Relaxed structures from a DFT study of an adlayer of MoCp on Mo/Si-terminated tetragonal MoSi2(110)

They can include metastable forms and reference structures, such as a clean host or a free molecule. Learned potentials proposed many of the starting structures, and made any amorphous part.

A slab (C15H15Mo31Si56), relaxed in rev-vdW-DF2 with the first 42 atoms held:
117
Lattice="12.0174 0 0 -6.0044 10.4182 0 0 0 27.5" pbc="T T F"
Si 10.746 0.245 6
Mo 8.155 0.744 6
Si 5.564 1.243 6
Si 3.021 1.733 6
Mo 0.43 2.232 6
Si 9.857 2.732 6
Si 7.314 3.222 6
Mo 4.723 3.721 6
Si 2.132 4.22 6
Si -0.411 4.71 6
Mo -3.002 5.209 6
Si 6.424 5.708 6
Si 3.881 6.198 6
Mo 1.29 6.697 6
Si -1.301 7.197 6
Si -3.844 7.686 6
Mo 5.583 8.186 6
Si 2.992 8.685 6
Si 0.449 9.175 6
Mo -2.142 9.674 6
Si -4.733 10.173 6
Mo 0 0 8.273
Si 9.426 0.499 8.273
Si 6.884 0.989 8.273
Mo 4.293 1.488 8.273
Si 1.702 1.988 8.273
Si -0.841 2.477 8.273
Mo 8.585 2.977 8.273
Si 5.994 3.476 8.273
Si 3.451 3.966 8.273
Mo 0.86 4.465 8.273
Si -1.731 4.964 8.273
Si 7.744 5.454 8.273
Mo 5.153 5.953 8.273
Si 2.562 6.452 8.273
Si 0.019 6.942 8.273
Mo -2.572 7.441 8.273
Si 6.854 7.941 8.273
Si 4.312 8.431 8.273
Mo 1.721 8.93 8.273
Si -0.871 9.429 8.273
Si -3.413 9.919 8.273
Si 10.74 0.245 10.544
Mo 8.154 0.734 10.485
Mo 0.437 2.259 10.507
Si 9.86 2.709 10.544
Si 7.298 3.202 10.545
Mo 4.724 3.741 10.517
Mo 9.014 5.206 10.549
Mo 1.29 6.683 10.537
Mo 5.579 8.17 10.538
Si 3.005 8.685 10.549
Mo -2.146 9.665 10.544
Si 5.564 1.24 10.558
Si 3.019 1.74 10.551
Si 2.131 4.227 10.572
Si -0.42 4.72 10.601
Si 6.435 5.712 10.606
Si 3.884 6.202 10.582
Si -1.279 7.197 10.572
Si -3.863 7.696 10.567
Si 0.44 9.174 10.56
Si -4.724 10.176 10.558
Mo 0.005 0.051 12.673
Mo 4.277 1.513 12.689
Mo 8.564 2.874 12.671
Mo 1.746 8.955 12.674
Si 9.439 0.483 12.804
Si 6.888 0.961 12.792
Si 1.691 1.994 12.78
Si -0.833 2.447 12.785
Si 5.966 3.421 12.802
Si 3.458 3.955 12.783
Mo 0.843 4.469 12.802
Mo 5.174 5.931 12.809
Si 2.568 6.473 12.807
Mo -2.581 7.413 12.792
Si 4.312 8.466 12.833
Si -1.806 4.764 12.866
Si 7.736 5.235 12.874
Si 6.799 8.135 12.946
Si -0.837 9.494 12.91
Si -3.423 9.974 12.908
Si 0.127 7.113 12.959
H 1.297 4.109 14.808
H 4.635 5.723 14.82
Mo -1.194 6.139 14.756
Mo 7.671 6.759 14.751
Mo -2.304 8.763 14.934
C 0.5 4.701 15.339
C 5.579 6.027 15.35
H -1.135 3.175 15.603
H 5.601 0.71 15.68
H 2.961 1.297 15.66
H 6.589 4.042 15.69
H 5.198 8.205 15.791
C -0.7 4.131 15.888
C 6.509 5.099 15.935
H 1.6 6.599 15.862
C 0.742 5.949 16.02
C 5.776 7.305 15.988
C 4.809 0.118 16.133
C 3.422 0.426 16.122
C -3.268 9.824 16.836
C -1.182 5.016 16.884
C 7.259 5.802 16.913
C -1.017 9.326 16.858
C -0.299 6.123 16.977
C 6.808 7.147 16.954
H -4.34 9.806 17.009
H -0.057 8.86 17.054
C -2.3 8.885 17.3
H -2.069 4.859 17.489
H 8.035 5.377 17.542
H 7.17 7.911 17.632
H -0.389 6.938 17.686
H -2.502 8 17.897

A slab (C15H15Mo31Si56), relaxed in rev-vdW-DF2 with the first 42 atoms held:
117
Lattice="12.0174 0 0 -6.0044 10.4182 0 0 0 27.5" pbc="T T F"
Si 10.746 0.245 6
Mo 8.155 0.744 6
Si 5.564 1.243 6
Si 3.021 1.733 6
Mo 0.43 2.232 6
Si 9.857 2.732 6
Si 7.314 3.222 6
Mo 4.723 3.721 6
Si 2.132 4.22 6
Si -0.411 4.71 6
Mo -3.002 5.209 6
Si 6.424 5.708 6
Si 3.881 6.198 6
Mo 1.29 6.697 6
Si -1.301 7.197 6
Si -3.844 7.686 6
Mo 5.583 8.186 6
Si 2.992 8.685 6
Si 0.449 9.175 6
Mo -2.142 9.674 6
Si -4.733 10.173 6
Mo 0 0 8.273
Si 9.426 0.499 8.273
Si 6.884 0.989 8.273
Mo 4.293 1.488 8.273
Si 1.702 1.988 8.273
Si -0.841 2.477 8.273
Mo 8.585 2.977 8.273
Si 5.994 3.476 8.273
Si 3.451 3.966 8.273
Mo 0.86 4.465 8.273
Si -1.731 4.964 8.273
Si 7.744 5.454 8.273
Mo 5.153 5.953 8.273
Si 2.562 6.452 8.273
Si 0.019 6.942 8.273
Mo -2.572 7.441 8.273
Si 6.854 7.941 8.273
Si 4.312 8.431 8.273
Mo 1.721 8.93 8.273
Si -0.871 9.429 8.273
Si -3.413 9.919 8.273
Mo 8.156 0.733 10.49
Si 5.577 1.24 10.544
Mo 0.432 2.227 10.524
Si 7.315 3.207 10.536
Mo 4.727 3.732 10.515
Mo -3.003 5.21 10.531
Mo 1.291 6.7 10.52
Si 2.987 8.687 10.543
Si 0.438 9.172 10.54
Mo -2.146 9.658 10.531
Si 10.751 0.248 10.577
Si 3.022 1.759 10.553
Si 9.876 2.724 10.556
Si 2.142 4.224 10.574
Si -0.417 4.713 10.574
Si 6.426 5.704 10.597
Si 3.88 6.192 10.577
Si -1.301 7.184 10.583
Si -3.836 7.679 10.586
Mo 5.582 8.189 10.58
Si -4.734 10.182 10.57
Mo 4.321 1.538 12.678
Mo 8.595 2.926 12.672
Mo 0.86 4.48 12.701
Mo 1.693 8.934 12.675
Si 9.396 0.498 12.761
Si 6.892 0.979 12.813
Si 1.678 2.06 12.849
Si 6.003 3.453 12.767
Si 7.825 5.305 12.821
Mo 5.219 5.984 12.846
Si 2.529 6.437 12.836
Si 0.01 6.939 12.839
Mo -2.629 7.475 12.833
Si 6.874 7.968 12.824
Si 4.189 8.402 12.827
Si -0.867 9.436 12.786
Si -3.386 10.138 12.758
Mo -5.967 10.395 12.847
Si -0.817 2.469 12.855
Si 3.501 4.003 12.864
Si -1.713 4.962 12.872
Mo -3.723 8.877 14.809
Mo 7.008 6.409 14.85
Mo 5.5 8.655 14.899
H 4.128 1.036 15.168
H 8.257 3.54 15.218
H 2.39 9.001 15.186
H 9.875 0.829 15.531
H 5.589 3.759 15.646
H -0.707 9.041 15.595
C 3.706 0.202 15.74
C 7.756 4.316 15.802
C 3.305 9.09 15.778
C 6.358 4.423 16.031
C -1.676 9.362 15.969
C 4.074 10.271 15.965
C 2.48 0.241 16.456
H 1.778 1.072 16.453
C 8.415 5.359 16.51
H -2.53 5.539 16.507
H 3.502 7.029 16.611
C 3.876 8.048 16.56
C -2.523 8.621 16.843
C 6.151 5.537 16.894
C 5.131 9.956 16.866
H 11.872 0.241 17.24
C 7.423 6.101 17.202
H -2.301 7.639 17.246
C 4.995 8.588 17.245
C -3.652 9.431 17.156
H 5.194 5.851 17.297
H -4.463 9.163 17.824
H 7.603 6.943 17.861
H 5.63 8.054 17.945

A slab (C20H20Mo32Si56), relaxed in rev-vdW-DF2 with the first 42 atoms held:
128
Lattice="12.0174 0 0 -6.0044 10.4182 0 0 0 27.5" pbc="T T F"
Si 10.746 0.245 6
Mo 8.155 0.744 6
Si 5.564 1.243 6
Si 3.021 1.733 6
Mo 0.43 2.232 6
Si 9.857 2.732 6
Si 7.314 3.222 6
Mo 4.723 3.721 6
Si 2.132 4.22 6
Si -0.411 4.71 6
Mo -3.002 5.209 6
Si 6.424 5.708 6
Si 3.881 6.198 6
Mo 1.29 6.697 6
Si -1.301 7.197 6
Si -3.844 7.686 6
Mo 5.583 8.186 6
Si 2.992 8.685 6
Si 0.449 9.175 6
Mo -2.142 9.674 6
Si -4.733 10.173 6
Mo 0 0 8.273
Si 9.426 0.499 8.273
Si 6.884 0.989 8.273
Mo 4.293 1.488 8.273
Si 1.702 1.988 8.273
Si -0.841 2.477 8.273
Mo 8.585 2.977 8.273
Si 5.994 3.476 8.273
Si 3.451 3.966 8.273
Mo 0.86 4.465 8.273
Si -1.731 4.964 8.273
Si 7.744 5.454 8.273
Mo 5.153 5.953 8.273
Si 2.562 6.452 8.273
Si 0.019 6.942 8.273
Mo -2.572 7.441 8.273
Si 6.854 7.941 8.273
Si 4.312 8.431 8.273
Mo 1.721 8.93 8.273
Si -0.871 9.429 8.273
Si -3.413 9.919 8.273
Mo 8.159 0.742 10.522
Mo 0.43 2.227 10.507
Si 7.327 3.221 10.549
Mo 4.72 3.712 10.501
Si 2.139 4.214 10.529
Si 6.432 5.717 10.547
Si 3.871 6.201 10.533
Mo 1.286 6.708 10.504
Mo 5.582 8.189 10.514
Si 10.74 0.249 10.554
Si 5.572 1.244 10.579
Si 3.02 1.731 10.586
Si 9.868 2.734 10.585
Si -0.42 4.711 10.555
Mo -3.001 5.21 10.572
Si -1.31 7.203 10.578
Si -3.844 7.692 10.595
Si 2.991 8.684 10.556
Si 0.447 9.175 10.572
Mo -2.139 9.684 10.588
Si -4.735 10.17 10.574
Mo 11.998 0.005 12.71
Si 6.024 3.522 12.702
Mo 0.882 4.464 12.664
Mo 5.131 5.931 12.666
Mo 1.711 8.933 12.737
Si 9.424 0.469 12.808
Si 6.945 1.002 12.796
Mo 4.31 1.502 12.814
Si 1.647 2.008 12.798
Si -0.806 2.484 12.826
Mo 8.61 2.99 12.769
Si 3.438 4.019 12.755
Si 2.573 6.436 12.777
Si 0.074 6.861 12.78
Si 4.285 8.41 12.781
Si 7.651 5.497 12.896
Mo -2.56 7.496 12.859
Si 6.752 7.919 12.883
Si -0.77 9.492 12.925
Si -1.618 4.975 12.954
Si -3.539 9.968 12.959
H 4.618 2.642 14.435
H 8.758 2.319 14.672
Mo -2.992 5.589 14.923
Mo -0.795 7.726 14.96
Mo -2.088 9.963 15.03
Mo -4.045 8.194 15.097
C 4.331 1.829 15.178
C 8.728 3.3 15.233
H 2.285 8.32 15.318
H 6.528 3.765 15.381
H 1.485 5.731 15.437
H 2.141 2.246 15.471
H 4.944 8.851 15.477
H 6.349 1.084 15.803
C 7.535 3.894 15.768
C 3.063 1.809 15.851
C 1.422 7.933 15.863
C 5.288 1.177 16.024
H -1.154 3.387 15.957
C 1.023 6.568 15.956
C 9.831 3.715 16.069
C 5.821 8.653 16.086
H 5.784 6.43 16.277
H 0.649 0.278 16.374
C 6.264 7.375 16.52
C -5.288 9.63 16.571
C 0.564 8.691 16.703
C -0.075 6.486 16.848
C 7.886 4.628 16.912
H 0.68 9.748 16.898
C 3.225 1.098 17.042
C 4.583 0.673 17.145
C 9.29 4.538 17.098
H -0.545 5.567 17.16
C 7.441 7.567 17.305
C -0.375 7.804 17.303
C -4.296 8.954 17.339
H 7.179 5.133 17.558
H 2.446 0.921 17.775
H -2.187 4.981 17.93
H 8.006 6.835 17.862
H -3.49 9.382 17.919
H 5.003 0.12 17.982
H -1.16 8.072 18.006

A slab (C20H20Mo32Si56), relaxed in rev-vdW-DF2 with the first 42 atoms held:
128
Lattice="12.0174 0 0 -6.0044 10.4182 0 0 0 27.5" pbc="T T F"
Si 10.746 0.245 6
Mo 8.155 0.744 6
Si 5.564 1.243 6
Si 3.021 1.733 6
Mo 0.43 2.232 6
Si 9.857 2.732 6
Si 7.314 3.222 6
Mo 4.723 3.721 6
Si 2.132 4.22 6
Si -0.411 4.71 6
Mo -3.002 5.209 6
Si 6.424 5.708 6
Si 3.881 6.198 6
Mo 1.29 6.697 6
Si -1.301 7.197 6
Si -3.844 7.686 6
Mo 5.583 8.186 6
Si 2.992 8.685 6
Si 0.449 9.175 6
Mo -2.142 9.674 6
Si -4.733 10.173 6
Mo 0 0 8.273
Si 9.426 0.499 8.273
Si 6.884 0.989 8.273
Mo 4.293 1.488 8.273
Si 1.702 1.988 8.273
Si -0.841 2.477 8.273
Mo 8.585 2.977 8.273
Si 5.994 3.476 8.273
Si 3.451 3.966 8.273
Mo 0.86 4.465 8.273
Si -1.731 4.964 8.273
Si 7.744 5.454 8.273
Mo 5.153 5.953 8.273
Si 2.562 6.452 8.273
Si 0.019 6.942 8.273
Mo -2.572 7.441 8.273
Si 6.854 7.941 8.273
Si 4.312 8.431 8.273
Mo 1.721 8.93 8.273
Si -0.871 9.429 8.273
Si -3.413 9.919 8.273
Si 10.738 0.25 10.546
Mo 8.156 0.742 10.522
Mo 0.43 2.227 10.502
Mo 4.72 3.71 10.504
Si 2.142 4.212 10.527
Si 3.875 6.201 10.534
Mo 1.287 6.706 10.503
Mo 5.579 8.188 10.513
Si 5.57 1.244 10.579
Si 3.021 1.727 10.586
Si 9.865 2.733 10.587
Si 7.323 3.224 10.558
Si -0.419 4.709 10.552
Mo -3.001 5.207 10.574
Si 6.434 5.716 10.556
Si -1.311 7.202 10.577
Si -3.845 7.689 10.6
Si 2.99 8.683 10.557
Si 0.445 9.174 10.572
Mo -2.138 9.684 10.584
Si -4.734 10.168 10.57
Mo 11.989 0.008 12.698
Si 6.014 3.517 12.723
Mo 0.887 4.459 12.663
Mo 5.13 5.93 12.673
Mo 1.708 8.933 12.74
Si 9.419 0.463 12.796
Si 6.934 0.998 12.794
Mo 4.302 1.494 12.815
Si 1.647 1.996 12.788
Si -0.8 2.484 12.816
Mo 8.609 2.986 12.781
Si 3.443 4.013 12.756
Si 2.574 6.436 12.772
Si 0.079 6.854 12.768
Si 4.286 8.415 12.783
Si -1.608 4.97 12.941
Si 7.65 5.519 12.946
Mo -2.554 7.482 12.853
Si 6.746 7.936 12.898
Si -0.782 9.483 12.927
Si -3.552 9.926 12.965
H 4.556 2.612 14.461
H 8.721 2.229 14.622
Mo -2.937 5.492 14.942
Mo -0.771 7.712 14.952
Mo -2.117 9.905 15.03
Mo -4.021 8.032 15.12
C 4.256 1.786 15.185
C 8.761 3.214 15.19
H 2.283 8.399 15.333
H 2.051 2.167 15.428
H 1.572 5.78 15.422
H 6.581 3.718 15.47
H 4.948 8.491 15.518
C 2.972 1.741 15.826
H -1.087 3.216 15.813
C 7.609 3.812 15.814
H 6.269 1.072 15.858
C 1.079 6.597 15.946
C 1.43 7.976 15.868
C 9.913 3.558 15.993
C 5.2 1.141 16.051
C 5.839 8.366 16.126
H 0.547 0.046 16.358
H 5.935 6.154 16.372
C 6.363 7.129 16.586
C -5.327 9.408 16.579
C 0.542 8.696 16.714
C -0.02 6.468 16.829
H 0.624 9.752 16.927
C 3.112 1.022 17.013
C 8.038 4.478 16.974
C 4.475 0.616 17.15
C 9.446 4.346 17.081
H -0.467 5.531 17.121
C -0.367 7.77 17.298
C 7.534 7.409 17.351
C -4.286 8.812 17.351
H 2.315 0.827 17.722
H 7.385 4.97 17.684
H -1.979 4.731 17.907
H -3.863 6.723 17.909
H -3.505 9.3 17.915
H 4.882 0.062 17.992
H -1.164 8.002 18

A slab (C20H20Mo32Si56), relaxed in rev-vdW-DF2 with the first 42 atoms held:
128
Lattice="12.0174 0 0 -6.0044 10.4182 0 0 0 27.5" pbc="T T F"
Si 10.746 0.245 6
Mo 8.155 0.744 6
Si 5.564 1.243 6
Si 3.021 1.733 6
Mo 0.43 2.232 6
Si 9.857 2.732 6
Si 7.314 3.222 6
Mo 4.723 3.721 6
Si 2.132 4.22 6
Si -0.411 4.71 6
Mo -3.002 5.209 6
Si 6.424 5.708 6
Si 3.881 6.198 6
Mo 1.29 6.697 6
Si -1.301 7.197 6
Si -3.844 7.686 6
Mo 5.583 8.186 6
Si 2.992 8.685 6
Si 0.449 9.175 6
Mo -2.142 9.674 6
Si -4.733 10.173 6
Mo 0 0 8.273
Si 9.426 0.499 8.273
Si 6.884 0.989 8.273
Mo 4.293 1.488 8.273
Si 1.702 1.988 8.273
Si -0.841 2.477 8.273
Mo 8.585 2.977 8.273
Si 5.994 3.476 8.273
Si 3.451 3.966 8.273
Mo 0.86 4.465 8.273
Si -1.731 4.964 8.273
Si 7.744 5.454 8.273
Mo 5.153 5.953 8.273
Si 2.562 6.452 8.273
Si 0.019 6.942 8.273
Mo -2.572 7.441 8.273
Si 6.854 7.941 8.273
Si 4.312 8.431 8.273
Mo 1.721 8.93 8.273
Si -0.871 9.429 8.273
Si -3.413 9.919 8.273
Mo 8.153 0.74 10.514
Mo 0.434 2.264 10.514
Si 9.869 2.727 10.537
Si 7.3 3.214 10.51
Mo 4.717 3.718 10.488
Mo -2.994 5.23 10.53
Mo 1.288 6.69 10.537
Mo 5.558 8.181 10.503
Mo -2.137 9.678 10.548
Si 10.726 0.244 10.575
Si 5.57 1.236 10.576
Si 3.014 1.737 10.559
Si 2.125 4.217 10.555
Si -0.43 4.724 10.606
Si 6.41 5.732 10.584
Si 3.882 6.183 10.57
Si -1.29 7.205 10.57
Si -3.87 7.709 10.561
Si 3.021 8.686 10.585
Si 0.458 9.181 10.586
Si -4.748 10.15 10.563
Mo 8.546 2.962 12.634
Mo -0.015 0.06 12.74
Mo 4.278 1.493 12.728
Si 5.999 3.371 12.725
Si 3.442 3.937 12.747
Si 7.669 5.337 12.717
Si 6.89 0.971 12.842
Si 1.678 2.027 12.802
Si -0.844 2.485 12.828
Mo 0.838 4.477 12.792
Mo 5.142 5.787 12.777
Si 2.588 6.43 12.784
Si 0.135 7.097 12.794
Mo -2.592 7.428 12.82
Mo 1.809 8.927 12.753
Si -3.472 10.057 12.788
Si 9.373 0.663 12.879
Si -1.853 4.829 12.939
Si 4.414 8.182 12.871
Si -0.803 9.475 12.945
Si -4.943 8.637 14.141
Mo 4.428 9.812 14.639
Mo -1.109 6.323 14.729
Mo 7.952 6.462 14.835
H 1.172 4.054 14.853
Mo -2.436 9.093 14.867
H 4.964 5.592 15.232
H 6.825 3.609 15.339
H 4.445 1.668 15.352
C 0.538 4.82 15.37
H 1.563 8.918 15.402
H 1.889 6.601 15.477
H 8.138 1.142 15.61
C 5.946 5.639 15.726
H 1.835 1.04 15.772
C 6.897 4.578 15.827
C 0.993 6.1 15.828
C 2.472 9.345 15.842
C 4.067 0.776 15.861
C 8.763 0.329 15.971
H -1.234 3.582 15.993
C 2.697 0.477 16.124
C -0.671 4.507 16.089
C 3.519 8.614 16.484
H -0.047 10.148 16.482
C -1.133 10.181 16.475
C 6.406 6.707 16.562
H 3.575 7.536 16.605
C 9.977 0.457 16.704
C 7.932 4.991 16.706
H 5.884 7.638 16.729
C 0.083 6.577 16.799
C -3.35 9.73 16.941
H 10.478 1.387 16.963
H 8.78 4.377 16.991
C -0.938 5.599 16.972
C 4.448 9.57 17.005
C 7.631 6.303 17.169
C -2.016 9.288 17.16
H 0.169 7.523 17.326
H -4.253 9.262 17.324
H 5.342 9.356 17.584
H -1.753 5.671 17.684
H -1.723 8.438 17.768
H -3.799 6.891 17.869

A slab (C25H25Mo33Si56), relaxed in rev-vdW-DF2 with the first 42 atoms held:
139
Lattice="12.0174 0 0 -6.0044 10.4182 0 0 0 27.5" pbc="T T F"
Si 10.746 0.245 6
Mo 8.155 0.744 6
Si 5.564 1.243 6
Si 3.021 1.733 6
Mo 0.43 2.232 6
Si 9.857 2.732 6
Si 7.314 3.222 6
Mo 4.723 3.721 6
Si 2.132 4.22 6
Si -0.411 4.71 6
Mo -3.002 5.209 6
Si 6.424 5.708 6
Si 3.881 6.198 6
Mo 1.29 6.697 6
Si -1.301 7.197 6
Si -3.844 7.686 6
Mo 5.583 8.186 6
Si 2.992 8.685 6
Si 0.449 9.175 6
Mo -2.142 9.674 6
Si -4.733 10.173 6
Mo 0 0 8.273
Si 9.426 0.499 8.273
Si 6.884 0.989 8.273
Mo 4.293 1.488 8.273
Si 1.702 1.988 8.273
Si -0.841 2.477 8.273
Mo 8.585 2.977 8.273
Si 5.994 3.476 8.273
Si 3.451 3.966 8.273
Mo 0.86 4.465 8.273
Si -1.731 4.964 8.273
Si 7.744 5.454 8.273
Mo 5.153 5.953 8.273
Si 2.562 6.452 8.273
Si 0.019 6.942 8.273
Mo -2.572 7.441 8.273
Si 6.854 7.941 8.273
Si 4.312 8.431 8.273
Mo 1.721 8.93 8.273
Si -0.871 9.429 8.273
Si -3.413 9.919 8.273
Si 10.746 0.258 10.548
Mo 8.161 0.763 10.506
Mo 0.434 2.246 10.524
Mo 1.298 6.68 10.533
Si -1.314 7.195 10.54
Mo 5.576 8.163 10.529
Si 3.004 8.704 10.533
Si 0.449 9.191 10.524
Mo -2.144 9.671 10.537
Si 5.57 1.235 10.57
Si 3.013 1.717 10.559
Si 9.867 2.735 10.591
Si 7.322 3.223 10.554
Mo 4.719 3.72 10.551
Si 2.146 4.214 10.597
Si -0.417 4.701 10.557
Mo 9.016 5.198 10.565
Si 6.426 5.703 10.574
Si 3.87 6.191 10.579
Si -3.857 7.686 10.562
Si -4.739 10.163 10.561
Mo -0.003 0.005 12.707
Si 6.034 3.476 12.747
Si 0.048 6.923 12.674
Mo 1.714 9.01 12.668
Si 9.431 0.501 12.784
Si 6.923 1.017 12.795
Mo 4.291 1.431 12.795
Si 1.665 1.94 12.799
Si -0.782 2.481 12.836
Mo 8.621 2.997 12.787
Si 3.446 3.826 12.841
Mo 0.934 4.465 12.811
Mo 5.105 5.922 12.809
Si 2.604 6.698 12.849
Mo -2.609 7.463 12.767
Si 4.315 8.493 12.789
Si -0.786 9.395 12.812
Si -1.608 4.961 12.91
Si 7.684 5.507 12.89
Si 6.763 7.938 12.871
Si -3.508 9.923 12.911
H 4.635 2.432 14.395
H 8.863 2.285 14.684
H 1.272 4.238 14.672
H 5.871 5.994 14.701
Mo 2.804 5.336 14.795
Mo -2.904 5.544 14.908
Mo -0.857 7.478 14.86
Mo -1.99 9.824 14.886
Mo -3.92 8.238 15.106
C 4.351 1.606 15.169
H 1.902 8.729 15.202
C 8.891 3.26 15.254
C 4.891 5.843 15.252
H 4.075 7.936 15.425
H 6.734 3.687 15.53
C 1.207 6.612 15.572
H 6.449 0.982 15.735
H 2.274 2.294 15.672
C 1.206 8.042 15.702
H -0.941 3.397 15.781
C 4.083 6.914 15.791
C 7.744 3.86 15.865
C 3.231 1.919 16.034
C -1.966 3.704 15.983
H 5.045 3.685 15.971
C 5.425 1.183 16.055
C 4.607 4.668 16.053
H 5.318 9.178 16.243
H 1.295 0.496 16.447
C 0.2 6.156 16.481
C 6.312 8.933 16.594
H -0.019 5.109 16.652
C 0.24 8.446 16.677
C -4.648 9.864 16.704
C 3.383 6.404 16.919
C -2.427 4.554 17.03
C 8.172 4.647 16.952
C 6.785 7.669 17.042
C 3.684 5.037 17.065
H 6.203 6.757 17.096
H 0.088 9.449 17.055
C -0.386 7.26 17.159
C -3.497 9.175 17.198
C 4.959 1.269 17.379
C 3.614 1.721 17.359
C -3.869 7.81 17.408
H 2.693 6.962 17.545
H -2.553 9.624 17.499
H 7.524 5.198 17.627
H 3.255 4.361 17.799
H -1.808 5.028 17.786
H -3.243 7.045 17.849
H -1.154 7.223 17.929
H 2.972 1.824 18.234
H 5.528 1.011 18.273

A slab (C25H25Mo33Si56), relaxed in rev-vdW-DF2 with the first 42 atoms held:
139
Lattice="12.0174 0 0 -6.0044 10.4182 0 0 0 27.5" pbc="T T F"
Si 10.746 0.245 6
Mo 8.155 0.744 6
Si 5.564 1.243 6
Si 3.021 1.733 6
Mo 0.43 2.232 6
Si 9.857 2.732 6
Si 7.314 3.222 6
Mo 4.723 3.721 6
Si 2.132 4.22 6
Si -0.411 4.71 6
Mo -3.002 5.209 6
Si 6.424 5.708 6
Si 3.881 6.198 6
Mo 1.29 6.697 6
Si -1.301 7.197 6
Si -3.844 7.686 6
Mo 5.583 8.186 6
Si 2.992 8.685 6
Si 0.449 9.175 6
Mo -2.142 9.674 6
Si -4.733 10.173 6
Mo 0 0 8.273
Si 9.426 0.499 8.273
Si 6.884 0.989 8.273
Mo 4.293 1.488 8.273
Si 1.702 1.988 8.273
Si -0.841 2.477 8.273
Mo 8.585 2.977 8.273
Si 5.994 3.476 8.273
Si 3.451 3.966 8.273
Mo 0.86 4.465 8.273
Si -1.731 4.964 8.273
Si 7.744 5.454 8.273
Mo 5.153 5.953 8.273
Si 2.562 6.452 8.273
Si 0.019 6.942 8.273
Mo -2.572 7.441 8.273
Si 6.854 7.941 8.273
Si 4.312 8.431 8.273
Mo 1.721 8.93 8.273
Si -0.871 9.429 8.273
Si -3.413 9.919 8.273
Mo 8.157 0.75 10.543
Mo 0.436 2.235 10.546
Mo 4.719 3.695 10.511
Mo 9.017 5.184 10.527
Si 6.422 5.694 10.506
Si 3.869 6.206 10.539
Mo 1.295 6.717 10.535
Si -3.841 7.684 10.517
Mo 5.576 8.199 10.52
Mo -2.153 9.693 10.526
Si 10.727 0.245 10.574
Si 5.561 1.232 10.575
Si 3.01 1.723 10.591
Si 9.875 2.74 10.579
Si 7.309 3.211 10.554
Si 2.143 4.24 10.561
Si -0.403 4.727 10.571
Si -1.288 7.198 10.552
Si 2.997 8.694 10.574
Si 0.429 9.171 10.559
Si -4.726 10.178 10.621
Mo 5.175 5.944 12.648
Mo 0.895 4.559 12.74
Si 7.626 5.436 12.738
Mo -2.584 7.378 12.688
Si 6.874 7.91 12.707
Mo 11.99 0.021 12.844
Si 6.879 0.992 12.786
Mo 4.27 1.476 12.8
Si 1.703 2.197 12.829
Si -0.801 2.519 12.831
Mo 8.608 3.026 12.783
Si 5.969 3.443 12.777
Si 3.504 3.983 12.792
Mo 1.758 8.946 12.788
Si -0.885 9.384 12.844
Si 9.438 0.596 12.901
Si -1.609 4.998 12.859
Si 2.698 6.377 12.924
Si -0.035 7.014 12.852
Si 4.316 8.313 12.87
Si -3.335 9.707 12.993
H 8.722 2.28 14.57
Mo 1.755 0.702 14.711
H -3.864 7.194 14.666
Mo 8.902 5.398 14.82
Mo 1.485 7.294 14.806
H 4.839 1.411 14.884
H 0.809 4.22 14.932
H 5.677 5.58 14.902
Mo 5.973 8.657 14.897
Mo 3.502 9.522 14.966
C 8.733 3.291 15.116
C 3.859 1.286 15.407
H 3.045 3.359 15.433
H -1.123 6.144 15.415
C 0.922 5.168 15.495
C 6.029 6.443 15.479
H -1.073 3.474 15.608
H 6.537 3.606 15.566
C 7.398 6.917 15.557
C 2.99 2.349 15.815
C -2.1 3.755 15.828
C 7.576 3.812 15.822
H 7.529 1.211 15.876
C -0.121 6.087 15.858
H 10.243 1.768 16.033
C 3.474 0.098 16.126
H -2.028 9.552 16.055
C 8.316 0.617 16.327
H 3.054 5.041 16.252
C 2.088 5.536 16.253
C 9.712 0.912 16.393
C 5.31 7.027 16.556
C 7.46 7.837 16.645
C 2.079 1.833 16.773
H 4.273 6.817 16.781
C 8.051 4.542 16.94
C 0.364 6.929 16.887
C 2.113 9.764 16.913
C 2.379 0.458 16.977
C -2.554 4.507 16.958
H -3.653 8.344 16.961
C 1.717 6.593 17.129
H 1.149 9.294 17.056
C 4.355 10.272 17.064
H 1.272 2.39 17.248
C 6.194 7.873 17.275
H 5.411 10.27 17.307
H -0.214 7.712 17.376
C 3.381 9.295 17.374
H 7.431 5.109 17.632
H -1.918 5.017 17.679
H -4.134 10.231 17.686
H 2.346 7.026 17.896
H 3.569 8.389 17.932
H 5.946 8.443 18.166
